Relaxed structures: C2/m SrBi2O4(100) on Pm-3m BaSnO3(100)

2 cells of SrBi2O4(100) on 3 of BaSnO3(100), with [010] along [010]; the film is strained by +2.5% and −4.9% in the plane and +1.6% along its normal. The learned potential PET-MAD placed the film on the substrate, for up to three pairs of terminations. DFT then relaxed up to 6 Å on each side of the interface, with the rest of the substrate held and the rest of the film rigid, and the same atoms of each slab alone.

The interface (15 Ba, 16 Bi, 77 O, 15 Sn and 8 Sr atoms), relaxed in r2SCAN+rVV10:
131
Lattice="4.1233 0 0 0 12.3698 0 0 0 51.2" pbc="T T F"
O 2.059 2.06 6.677
O 2.059 6.183 6.677
O 2.059 10.307 6.677
Ba 0.001 -0.001 6.801
Ba 0.001 4.122 6.801
Ba 0.001 8.245 6.801
O 0 2.06 8.737
Sn 2.061 2.059 8.716
O 2.062 4.122 8.737
O 0 6.183 8.737
Sn 2.061 6.183 8.716
O 2.062 8.245 8.737
O 0 10.306 8.737
Sn 2.061 10.306 8.716
O 2.062 12.368 8.737
O 2.061 2.062 10.787
Ba 4.121 4.12 10.816
O 2.061 6.185 10.787
Ba 4.121 8.244 10.816
O 2.061 10.309 10.787
Ba 4.121 12.367 10.816
O 2.062 0 12.85
O 0 2.062 12.85
Sn 2.062 2.062 12.85
O 2.062 4.123 12.85
O 0 6.185 12.85
Sn 2.062 6.185 12.85
O 2.062 8.246 12.85
O 0 10.308 12.85
Sn 2.062 10.308 12.85
Ba 0 0 14.911
O 2.062 2.062 14.911
Ba 0 4.123 14.911
O 2.062 6.185 14.911
Ba 0 8.246 14.911
O 2.062 10.308 14.911
O 2.062 0 16.973
O 0 2.062 16.973
Sn 2.062 2.062 16.973
O 2.062 4.123 16.973
O 0 6.185 16.973
Sn 2.062 6.185 16.973
O 2.062 8.246 16.973
O 0 10.308 16.973
Sn 2.062 10.308 16.973
Ba 0 0 19.035
O 2.062 2.062 19.035
Ba 0 4.123 19.035
O 2.062 6.185 19.035
Ba 0 8.246 19.035
O 2.062 10.308 19.035
O 2.061 0.007 21.087
O 0 2.069 21.101
Sn 2.061 2.072 21.084
O 2.061 4.13 21.102
O 0 6.182 21.119
Sn 2.061 6.185 21.108
O 2.061 8.241 21.098
O 0 10.311 21.08
Sn 2.061 10.306 21.073
O 2.061 2.08 23.141
O 2.061 10.316 23.108
Ba 4.122 4.161 23.234
O 2.061 6.178 23.198
Ba 4.122 8.227 23.205
Ba 4.123 12.366 23.156
O 2.061 0.004 25.124
Sn 2.061 2.035 25.141
Sn 2.061 10.31 25.107
O 2.061 4.097 25.233
O 2.061 8.286 25.189
O 4.123 10.324 25.168
O 4.123 2.053 25.3
Sn 2.06 6.226 25.264
O 4.122 6.221 25.279
O 2.059 6.277 27.42
Bi 2.057 4.097 28.04
Bi 4.119 7.108 28.116
Bi 2.055 10.719 28.149
O 2.056 0.487 28.326
O 4.12 4.964 28.395
O 4.117 11.388 28.547
Bi 4.117 1.218 28.57
O 2.055 9.984 30.031
O 2.057 3.766 30.069
O 4.117 7.208 30.185
O 4.117 1.116 30.583
Sr 4.118 4.866 31.115
Sr 4.117 11.083 31.189
Sr 2.055 8.088 31.619
Sr 2.055 1.931 31.765
O 2.057 5.732 32.332
O 2.056 11.882 32.346
O 4.115 3.023 32.883
O 4.115 9.208 32.883
Bi 2.058 5.577 34.343
Bi 2.058 11.762 34.343
O 2.055 1.585 34.46
O 2.055 7.77 34.46
O 4.119 0.151 34.608
O 4.119 6.336 34.608
Bi 4.119 2.314 34.813
Bi 4.119 8.499 34.813
Bi 4.119 5.197 37.754
Bi 4.119 11.382 37.754
O 4.115 1.175 37.95
O 4.115 7.359 37.95
O 2.056 5.926 38.107
O 2.056 12.111 38.107
Bi 2.054 1.932 38.219
Bi 2.054 8.117 38.219
O 4.118 4.486 39.681
O 4.118 10.671 39.681
O 2.055 1.803 40.233
O 2.055 7.988 40.233
Sr 2.057 5.586 40.858
Sr 2.057 11.771 40.858
Sr 4.117 2.643 41.43
Sr 4.117 8.828 41.43
O 4.119 0.231 42.074
O 4.119 6.416 42.074
O 2.054 3.756 42.588
O 2.054 9.941 42.588
Bi 4.118 0.145 44.09
O 4.118 2.343 44.145
Bi 4.118 6.33 44.09
O 4.118 8.528 44.145
O 2.058 0.905 44.35
O 2.058 7.09 44.35
Bi 2.057 3.069 44.509
Bi 2.057 9.254 44.509

The strained slab of C2/m SrBi2O4(100) alone (16 Bi, 32 O and 8 Sr atoms), relaxed in r2SCAN+rVV10:
56
Lattice="4.1233 0 0 0 12.3698 0 0 0 30.24" pbc="T T F"
Bi 2.051 4.496 6.879
Bi 2.051 10.681 6.878
O 2.051 0.464 7.05
O 2.05 6.649 7.05
Bi 4.113 1.226 7.342
O 4.113 5.203 7.287
Bi 4.112 7.411 7.342
O 4.112 11.388 7.288
O 2.051 3.762 8.783
O 2.051 9.947 8.783
O 4.112 1.123 9.351
O 4.112 7.308 9.351
Sr 4.112 4.89 9.963
Sr 4.112 11.075 9.963
Sr 2.05 1.95 10.559
Sr 2.05 8.135 10.559
O 2.051 5.72 11.17
O 2.051 11.905 11.17
O 4.109 3.059 11.719
O 4.109 9.244 11.719
Bi 2.053 5.613 13.18
Bi 2.053 11.798 13.18
O 2.05 1.621 13.296
O 2.05 7.806 13.296
O 4.114 0.187 13.444
O 4.114 6.372 13.444
Bi 4.113 2.35 13.65
Bi 4.113 8.535 13.65
Bi 4.114 5.233 16.59
Bi 4.114 11.418 16.59
O 4.11 1.211 16.786
O 4.11 7.396 16.786
O 2.051 5.962 16.943
O 2.051 12.147 16.943
Bi 2.049 1.968 17.055
Bi 2.049 8.153 17.055
O 4.113 4.522 18.517
O 4.113 10.707 18.517
O 2.05 1.839 19.069
O 2.05 8.024 19.069
Sr 2.052 5.622 19.694
Sr 2.052 11.807 19.694
Sr 4.112 2.679 20.267
Sr 4.112 8.864 20.267
O 4.113 0.267 20.91
O 4.113 6.452 20.91
O 2.049 3.792 21.424
O 2.049 9.977 21.424
Bi 4.113 0.181 22.926
Bi 4.113 6.366 22.926
O 4.113 2.379 22.981
O 4.113 8.564 22.981
O 2.053 0.942 23.186
O 2.053 7.126 23.186
Bi 2.052 3.105 23.345
Bi 2.052 9.29 23.345

The interface (15 Ba, 16 Bi, 77 O, 15 Sn and 8 Sr atoms), relaxed in r2SCAN+rVV10:
131
Lattice="4.1233 0 0 0 12.3698 0 0 0 51.2" pbc="T T F"
Sn 2.06 2.06 6.576
O 4.122 2.059 6.558
O 2.064 4.122 6.558
Sn 2.06 6.184 6.576
O 4.122 6.182 6.558
O 2.064 8.245 6.558
Sn 2.06 10.307 6.576
O 4.122 10.306 6.558
O 2.064 12.368 6.558
Ba 4.122 4.12 8.549
Ba 4.122 8.243 8.549
Ba 4.122 12.366 8.549
O 2.062 2.061 8.602
O 2.062 6.184 8.602
O 2.062 10.307 8.602
O 0.001 2.061 10.658
Sn 2.062 2.06 10.664
O 2.064 4.122 10.659
O 0.001 6.185 10.658
Sn 2.062 6.183 10.664
O 2.064 8.245 10.659
O 0.001 10.308 10.658
Sn 2.062 10.306 10.664
O 2.064 12.368 10.659
Ba 0 0 12.719
O 2.062 2.062 12.719
Ba 0 4.123 12.719
O 2.062 6.185 12.719
Ba 0 8.246 12.719
O 2.062 10.308 12.719
O 2.062 0 14.781
O 0 2.062 14.781
Sn 2.062 2.062 14.781
O 2.062 4.123 14.781
O 0 6.185 14.781
Sn 2.062 6.185 14.781
O 2.062 8.246 14.781
O 0 10.308 14.781
Sn 2.062 10.308 14.781
Ba 0 0 16.842
O 2.062 2.062 16.842
Ba 0 4.123 16.842
O 2.062 6.185 16.842
Ba 0 8.246 16.842
O 2.062 10.308 16.842
O 2.062 0 18.904
O 0 2.062 18.904
Sn 2.062 2.062 18.904
O 2.062 4.123 18.904
O 0 6.185 18.904
Sn 2.062 6.185 18.904
O 2.062 8.246 18.904
O 0 10.308 18.904
Sn 2.062 10.308 18.904
Ba 0.001 0.012 20.926
Ba 0.001 8.227 20.941
O 2.063 2.074 20.966
Ba 0.001 4.133 20.959
O 2.063 6.179 20.974
O 2.063 10.303 20.952
O 2.062 0 22.975
O 0.002 2.058 23.014
Sn 2.064 2.07 23.048
O 2.064 4.124 23.047
O 0.003 6.188 23.025
O 2.063 8.249 23.01
O 0.003 10.309 22.982
Sn 2.064 10.306 23.009
Sn 2.065 6.183 23.073
Ba 0.001 8.316 24.927
Ba 4.12 12.339 24.856
Ba 0.013 4.109 25.015
O 2.063 2.029 25.092
O 2.065 6.195 25.119
O 2.069 10.326 25.055
O 0.094 9.268 27.933
O 0.098 3.315 28.087
Bi 0.108 1.141 28.222
Bi 0.104 7.094 28.2
Bi 2.155 10.055 28.395
Bi 2.159 4.031 28.593
O 2.159 7.873 28.568
O 2.163 1.857 28.665
O 0.103 0.499 30.148
O 0.101 6.598 30.168
O 2.159 10.101 30.45
O 2.16 3.963 30.612
Sr 2.164 1.555 31.292
Sr 2.163 7.733 31.253
Sr 0.1 10.956 31.767
Sr 0.1 4.786 31.868
O 0.102 2.384 32.467
O 0.102 8.571 32.457
O 2.16 5.878 33.005
O 2.16 12.063 33.005
Bi 0.103 2.247 34.465
Bi 0.103 8.432 34.465
O 0.101 4.44 34.582
O 0.101 10.625 34.582
O 2.164 3.006 34.73
O 2.164 9.191 34.73
Bi 2.164 5.169 34.935
Bi 2.164 11.354 34.935
Bi 2.165 1.867 37.876
Bi 2.165 8.052 37.876
O 2.161 4.029 38.072
O 2.161 10.214 38.072
O 0.102 2.596 38.229
O 0.102 8.781 38.229
Bi 0.1 4.787 38.341
Bi 0.1 10.972 38.341
O 2.164 1.156 39.803
O 2.164 7.34 39.803
O 0.101 4.658 40.355
O 0.101 10.843 40.355
Sr 0.102 2.256 40.98
Sr 0.102 8.441 40.98
Sr 2.163 5.498 41.552
Sr 2.163 11.682 41.552
O 2.164 3.086 42.196
O 2.164 9.271 42.196
O 0.1 0.426 42.71
O 0.1 6.611 42.71
Bi 2.163 3 44.212
Bi 2.163 9.185 44.212
O 2.164 5.197 44.267
O 2.164 11.382 44.267
O 0.103 3.76 44.472
O 0.103 9.945 44.472
Bi 0.103 5.924 44.631
Bi 0.103 12.109 44.631
